Relaxed structures from a DFT study of the 180° domain wall on (010) in polar orthorhombic (Pca21) ZrO2

They can include metastable forms and reference structures, such as a clean host or a free molecule. Learned potentials proposed many of the starting structures, and made any amorphous part.

The unit cell (ZrO2), relaxed in r2SCAN+rVV10:
{"group": "Pca2_1", "cell": {"a": 5.166, "b": 4.959, "c": 5.152}, "sites": [["O", "4a", 0.1285, 0.5755, 0.6317], ["O", "4a", 0.2379, 0.0437, 0.2487], ["Zr", "4a", 0.0319, 0.769, 0.9996]]}

The unit cell (ZrO2), relaxed in LDA:
{"group": "Pca2_1", "cell": {"a": 5.109, "b": 4.916, "c": 5.105}, "sites": [["O", "4a", 0.1289, 0.5755, 0.6336], ["O", "4a", 0.2385, 0.0442, 0.2469], ["Zr", "4a", 0.0325, 0.7695, 0.9995]]}

The unit cell (ZrO2), relaxed in HSE06:
{"group": "Pca2_1", "cell": {"a": 5.162, "b": 4.956, "c": 5.148}, "sites": [["O", "4a", 0.1322, 0.5714, 0.6361], ["O", "4a", 0.2353, 0.0408, 0.2465], ["Zr", "4a", 0.0317, 0.7681, 0.9973]]}

The unit cell (ZrO2), relaxed in r2SCAN:
{"group": "Pca2_1", "cell": {"a": 5.18, "b": 4.97, "c": 5.164}, "sites": [["O", "4a", 0.1304, 0.5733, 0.6337], ["O", "4a", 0.2362, 0.0423, 0.2476], ["Zr", "4a", 0.0317, 0.7686, 0.9987]]}

The unit cell (ZrO2), relaxed in PBEsol:
{"group": "Pca2_1", "cell": {"a": 5.151, "b": 4.949, "c": 5.141}, "sites": [["O", "4a", 0.1294, 0.5746, 0.6335], ["O", "4a", 0.2373, 0.0435, 0.2471], ["Zr", "4a", 0.0323, 0.7691, 0.9994]]}
